Relaxed crystal structures

LiAgGa2Te4 (I-4), relaxed in HSE06:
{"group": "I-4", "cell": {"a": 6.368, "c": 11.98}, "sites": [["Li", "2a", 0, 0, 0], ["Ag", "2c", 0, 0.5, 0.25], ["Ga", "2b", 0, 0, 0.5], ["Ga", "2d", 0, 0.5, 0.75], ["Te", "8g", 0.231, 0.2536, 0.6228]]}

RbGaTe2 (I4/mcm), relaxed in HSE06:
{"group": "I4/mcm", "cell": {"a": 8.911, "c": 7.087}, "sites": [["Rb", "4a", 0, 0, 0.25], ["Ga", "4b", 0, 0.5, 0.25], ["Te", "8h", 0.1571, 0.6571, 0]]}
